Relaxed structures from a DFT study of H2O adsorbed on Ir(111) precovered with 5.8 O per nm²

They can include metastable forms and reference structures, such as a clean host or a free molecule. Learned potentials proposed many of the starting structures, and made any amorphous part.

A slab (H2Ir96O7), relaxed in rev-vdW-DF2 with the first 64 atoms held:
105
Lattice="10.9144 0 0 -5.4572 9.4522 0 0 0 27.5" pbc="T T F"
Ir 1.364 0.788 6
Ir 4.093 0.788 6
Ir 6.822 0.788 6
Ir 9.55 0.788 6
Ir 0 3.151 6
Ir 2.729 3.151 6
Ir 5.457 3.151 6
Ir 8.186 3.151 6
Ir -1.364 5.514 6
Ir 1.364 5.514 6
Ir 4.093 5.514 6
Ir 6.822 5.514 6
Ir -2.729 7.877 6
Ir 0 7.877 6
Ir 2.729 7.877 6
Ir 5.457 7.877 6
Ir 0 0 8.228
Ir 2.729 0 8.228
Ir 5.457 0 8.228
Ir 8.186 0 8.228
Ir -1.364 2.363 8.228
Ir 1.364 2.363 8.228
Ir 4.093 2.363 8.228
Ir 6.822 2.363 8.228
Ir -2.729 4.726 8.228
Ir 0 4.726 8.228
Ir 2.729 4.726 8.228
Ir 5.457 4.726 8.228
Ir -4.093 7.089 8.228
Ir -1.364 7.089 8.228
Ir 1.364 7.089 8.228
Ir 4.093 7.089 8.228
Ir 0 1.575 10.456
Ir 2.729 1.575 10.456
Ir 5.457 1.575 10.456
Ir 8.186 1.575 10.456
Ir -1.364 3.938 10.456
Ir 1.364 3.938 10.456
Ir 4.093 3.938 10.456
Ir 6.822 3.938 10.456
Ir -2.729 6.301 10.456
Ir 0 6.301 10.456
Ir 2.729 6.301 10.456
Ir 5.457 6.301 10.456
Ir -4.093 8.665 10.456
Ir -1.364 8.665 10.456
Ir 1.364 8.665 10.456
Ir 4.093 8.665 10.456
Ir 1.364 0.788 12.684
Ir 4.093 0.788 12.684
Ir 6.822 0.788 12.684
Ir 9.55 0.788 12.684
Ir 0 3.151 12.684
Ir 2.729 3.151 12.684
Ir 5.457 3.151 12.684
Ir 8.186 3.151 12.684
Ir -1.364 5.514 12.684
Ir 1.364 5.514 12.684
Ir 4.093 5.514 12.684
Ir 6.822 5.514 12.684
Ir -2.729 7.877 12.684
Ir 0 7.877 12.684
Ir 2.729 7.877 12.684
Ir 5.457 7.877 12.684
Ir 2.735 0 14.883
Ir 8.186 0.004 14.871
Ir 10.898 0.003 14.919
Ir 4.092 2.342 14.926
Ir 1.366 2.367 14.873
Ir 6.825 2.36 14.872
Ir 0.005 4.722 14.87
Ir 2.732 4.722 14.921
Ir 5.456 4.721 14.872
Ir 8.184 4.701 14.916
Ir -4.077 7.093 14.911
Ir -1.358 7.091 14.881
Ir 1.351 7.091 14.928
Ir 4.092 7.085 14.873
Ir 5.467 0.003 14.963
Ir -1.35 2.366 14.968
Ir 2.73 1.547 17.113
Ir 8.2 1.571 17.147
Ir 1.431 3.963 17.144
Ir 4.052 3.959 17.127
Ir 6.801 3.955 17.131
Ir 2.743 6.233 17.123
Ir -2.772 6.303 17.103
Ir -0.015 6.297 17.11
Ir 5.489 6.306 17.053
Ir -4.096 8.601 17.104
Ir -1.369 8.649 17.12
Ir 4.106 8.619 17.123
Ir -0.048 1.481 17.209
Ir 5.401 1.563 17.201
Ir -1.456 3.924 17.212
Ir 1.337 8.597 17.201
O 6.857 0.797 18.432
O 0.067 3.177 18.38
O 5.425 3.228 18.447
O 2.789 7.791 18.443
O 1.441 0.696 18.467
O -1.395 5.609 18.468
O -1.495 8.575 19.367
H -1.569 7.624 19.601
H -2.353 8.988 19.602

A slab (H2Ir96O7), relaxed in rev-vdW-DF2 with the first 64 atoms held:
105
Lattice="10.9144 0 0 -5.4572 9.4522 0 0 0 27.5" pbc="T T F"
Ir 1.364 0.788 6
Ir 4.093 0.788 6
Ir 6.822 0.788 6
Ir 9.55 0.788 6
Ir 0 3.151 6
Ir 2.729 3.151 6
Ir 5.457 3.151 6
Ir 8.186 3.151 6
Ir -1.364 5.514 6
Ir 1.364 5.514 6
Ir 4.093 5.514 6
Ir 6.822 5.514 6
Ir -2.729 7.877 6
Ir 0 7.877 6
Ir 2.729 7.877 6
Ir 5.457 7.877 6
Ir 0 0 8.228
Ir 2.729 0 8.228
Ir 5.457 0 8.228
Ir 8.186 0 8.228
Ir -1.364 2.363 8.228
Ir 1.364 2.363 8.228
Ir 4.093 2.363 8.228
Ir 6.822 2.363 8.228
Ir -2.729 4.726 8.228
Ir 0 4.726 8.228
Ir 2.729 4.726 8.228
Ir 5.457 4.726 8.228
Ir -4.093 7.089 8.228
Ir -1.364 7.089 8.228
Ir 1.364 7.089 8.228
Ir 4.093 7.089 8.228
Ir 0 1.575 10.456
Ir 2.729 1.575 10.456
Ir 5.457 1.575 10.456
Ir 8.186 1.575 10.456
Ir -1.364 3.938 10.456
Ir 1.364 3.938 10.456
Ir 4.093 3.938 10.456
Ir 6.822 3.938 10.456
Ir -2.729 6.301 10.456
Ir 0 6.301 10.456
Ir 2.729 6.301 10.456
Ir 5.457 6.301 10.456
Ir -4.093 8.665 10.456
Ir -1.364 8.665 10.456
Ir 1.364 8.665 10.456
Ir 4.093 8.665 10.456
Ir 1.364 0.788 12.684
Ir 4.093 0.788 12.684
Ir 6.822 0.788 12.684
Ir 9.55 0.788 12.684
Ir 0 3.151 12.684
Ir 2.729 3.151 12.684
Ir 5.457 3.151 12.684
Ir 8.186 3.151 12.684
Ir -1.364 5.514 12.684
Ir 1.364 5.514 12.684
Ir 4.093 5.514 12.684
Ir 6.822 5.514 12.684
Ir -2.729 7.877 12.684
Ir 0 7.877 12.684
Ir 2.729 7.877 12.684
Ir 5.457 7.877 12.684
Ir 9.551 2.36 14.846
Ir 0.001 0.007 14.888
Ir 1.372 2.36 14.92
Ir 4.097 2.36 14.885
Ir 6.82 2.358 14.932
Ir -2.719 4.72 14.885
Ir -0.009 4.736 14.918
Ir 2.735 4.719 14.887
Ir 5.458 4.734 14.918
Ir -4.09 7.089 14.876
Ir 1.364 7.093 14.872
Ir 4.092 7.07 14.917
Ir -2.73 9.43 14.921
Ir 0.005 9.448 14.867
Ir 2.735 9.443 14.936
Ir -1.361 7.091 14.966
Ir 8.159 1.534 17.126
Ir 0.019 1.59 17.119
Ir 2.682 1.573 17.106
Ir 5.478 1.593 17.115
Ir -1.365 3.906 17.112
Ir 1.397 3.89 17.113
Ir 4.095 3.921 17.116
Ir 6.814 3.893 17.104
Ir -2.724 6.259 17.137
Ir 2.732 6.272 17.127
Ir 4.058 8.632 17.113
Ir -4.107 8.668 17.133
Ir 1.414 8.676 17.141
Ir -0.05 6.232 17.217
Ir 5.409 6.272 17.194
Ir -1.441 8.638 17.219
O 9.525 2.325 18.431
O 1.415 5.442 18.445
O 0.062 7.91 18.418
O 4.085 0.89 18.453
O 6.84 5.436 18.458
O 5.44 7.934 18.454
O 4.126 3.809 19.369
H 4.181 2.851 19.577
H 4.978 4.202 19.651

A slab (H2Ir96O7), relaxed in rev-vdW-DF2 with the first 64 atoms held:
105
Lattice="10.9144 0 0 -5.4572 9.4522 0 0 0 27.5" pbc="T T F"
Ir 1.364 0.788 6
Ir 4.093 0.788 6
Ir 6.822 0.788 6
Ir 9.55 0.788 6
Ir 0 3.151 6
Ir 2.729 3.151 6
Ir 5.457 3.151 6
Ir 8.186 3.151 6
Ir -1.364 5.514 6
Ir 1.364 5.514 6
Ir 4.093 5.514 6
Ir 6.822 5.514 6
Ir -2.729 7.877 6
Ir 0 7.877 6
Ir 2.729 7.877 6
Ir 5.457 7.877 6
Ir 0 0 8.228
Ir 2.729 0 8.228
Ir 5.457 0 8.228
Ir 8.186 0 8.228
Ir -1.364 2.363 8.228
Ir 1.364 2.363 8.228
Ir 4.093 2.363 8.228
Ir 6.822 2.363 8.228
Ir -2.729 4.726 8.228
Ir 0 4.726 8.228
Ir 2.729 4.726 8.228
Ir 5.457 4.726 8.228
Ir -4.093 7.089 8.228
Ir -1.364 7.089 8.228
Ir 1.364 7.089 8.228
Ir 4.093 7.089 8.228
Ir 0 1.575 10.456
Ir 2.729 1.575 10.456
Ir 5.457 1.575 10.456
Ir 8.186 1.575 10.456
Ir -1.364 3.938 10.456
Ir 1.364 3.938 10.456
Ir 4.093 3.938 10.456
Ir 6.822 3.938 10.456
Ir -2.729 6.301 10.456
Ir 0 6.301 10.456
Ir 2.729 6.301 10.456
Ir 5.457 6.301 10.456
Ir -4.093 8.665 10.456
Ir -1.364 8.665 10.456
Ir 1.364 8.665 10.456
Ir 4.093 8.665 10.456
Ir 1.364 0.788 12.684
Ir 4.093 0.788 12.684
Ir 6.822 0.788 12.684
Ir 9.55 0.788 12.684
Ir 0 3.151 12.684
Ir 2.729 3.151 12.684
Ir 5.457 3.151 12.684
Ir 8.186 3.151 12.684
Ir -1.364 5.514 12.684
Ir 1.364 5.514 12.684
Ir 4.093 5.514 12.684
Ir 6.822 5.514 12.684
Ir -2.729 7.877 12.684
Ir 0 7.877 12.684
Ir 2.729 7.877 12.684
Ir 5.457 7.877 12.684
Ir 0 0 14.881
Ir -1.361 2.359 14.883
Ir 1.363 2.357 14.938
Ir 4.093 2.361 14.869
Ir 6.809 2.365 14.923
Ir -2.725 4.732 14.869
Ir -0.017 4.727 14.925
Ir 2.729 4.723 14.871
Ir -4.086 7.088 14.869
Ir 1.364 7.09 14.872
Ir 4.093 7.068 14.918
Ir -2.733 9.429 14.925
Ir 0.002 9.448 14.871
Ir 2.73 9.447 14.92
Ir 5.481 4.737 14.954
Ir -1.353 7.092 14.951
Ir 8.177 1.506 17.103
Ir 0.027 1.578 17.105
Ir 2.71 1.595 17.123
Ir 5.436 1.579 17.121
Ir -1.358 3.907 17.113
Ir 1.39 3.887 17.116
Ir 4.088 3.924 17.072
Ir -2.713 6.298 17.14
Ir 2.736 6.262 17.126
Ir -4.109 8.668 17.113
Ir 1.419 8.682 17.143
Ir 4.042 8.668 17.103
Ir 6.782 3.863 17.214
Ir -0.054 6.22 17.207
Ir 5.389 6.283 17.217
Ir -1.448 8.639 17.209
O 1.411 5.445 18.448
O 6.864 5.527 18.428
O 0.068 7.904 18.398
O 4.068 0.845 18.451
O 8.268 3.052 18.459
O 5.424 7.986 18.467
O -0.118 1.481 19.363
H -0.186 0.527 19.585
H -0.983 1.883 19.595

A slab (Ir96O6), relaxed in rev-vdW-DF2 with the first 64 atoms held:
102
Lattice="10.9144 0 0 -5.4572 9.4522 0 0 0 27.5" pbc="T T F"
Ir 1.364 0.788 6
Ir 4.093 0.788 6
Ir 6.822 0.788 6
Ir 9.55 0.788 6
Ir 0 3.151 6
Ir 2.729 3.151 6
Ir 5.457 3.151 6
Ir 8.186 3.151 6
Ir -1.364 5.514 6
Ir 1.364 5.514 6
Ir 4.093 5.514 6
Ir 6.822 5.514 6
Ir -2.729 7.877 6
Ir 0 7.877 6
Ir 2.729 7.877 6
Ir 5.457 7.877 6
Ir 0 0 8.228
Ir 2.729 0 8.228
Ir 5.457 0 8.228
Ir 8.186 0 8.228
Ir -1.364 2.363 8.228
Ir 1.364 2.363 8.228
Ir 4.093 2.363 8.228
Ir 6.822 2.363 8.228
Ir -2.729 4.726 8.228
Ir 0 4.726 8.228
Ir 2.729 4.726 8.228
Ir 5.457 4.726 8.228
Ir -4.093 7.089 8.228
Ir -1.364 7.089 8.228
Ir 1.364 7.089 8.228
Ir 4.093 7.089 8.228
Ir 0 1.575 10.456
Ir 2.729 1.575 10.456
Ir 5.457 1.575 10.456
Ir 8.186 1.575 10.456
Ir -1.364 3.938 10.456
Ir 1.364 3.938 10.456
Ir 4.093 3.938 10.456
Ir 6.822 3.938 10.456
Ir -2.729 6.301 10.456
Ir 0 6.301 10.456
Ir 2.729 6.301 10.456
Ir 5.457 6.301 10.456
Ir -4.093 8.665 10.456
Ir -1.364 8.665 10.456
Ir 1.364 8.665 10.456
Ir 4.093 8.665 10.456
Ir 1.364 0.788 12.684
Ir 4.093 0.788 12.684
Ir 6.822 0.788 12.684
Ir 9.55 0.788 12.684
Ir 0 3.151 12.684
Ir 2.729 3.151 12.684
Ir 5.457 3.151 12.684
Ir 8.186 3.151 12.684
Ir -1.364 5.514 12.684
Ir 1.364 5.514 12.684
Ir 4.093 5.514 12.684
Ir 6.822 5.514 12.684
Ir -2.729 7.877 12.684
Ir 0 7.877 12.684
Ir 2.729 7.877 12.684
Ir 5.457 7.877 12.684
Ir 2.73 0.002 14.874
Ir 5.475 0.009 14.939
Ir 8.189 0.005 14.873
Ir 10.9 0.003 14.923
Ir 4.094 2.345 14.926
Ir 1.365 2.366 14.874
Ir 6.827 2.363 14.874
Ir 0.004 4.722 14.874
Ir 2.73 4.721 14.921
Ir 5.456 4.721 14.874
Ir 8.184 4.705 14.922
Ir -4.079 7.093 14.912
Ir -1.359 7.086 14.872
Ir 1.354 7.092 14.928
Ir 4.093 7.086 14.875
Ir -1.354 2.366 14.952
Ir 2.731 1.534 17.121
Ir 8.199 1.571 17.142
Ir 1.43 3.963 17.148
Ir 4.05 3.958 17.128
Ir 6.797 3.952 17.126
Ir 2.741 6.231 17.124
Ir -2.765 6.317 17.127
Ir -0.024 6.305 17.12
Ir 5.494 6.31 17.057
Ir -4.079 8.6 17.124
Ir -1.371 8.649 17.069
Ir 4.103 8.62 17.123
Ir -0.057 1.489 17.206
Ir 5.393 1.544 17.213
Ir -1.454 3.913 17.207
Ir 1.315 8.599 17.211
O 1.408 0.711 18.442
O 6.866 0.801 18.434
O 0.07 3.179 18.384
O 5.421 3.222 18.44
O -1.397 5.572 18.443
O 2.78 7.792 18.434
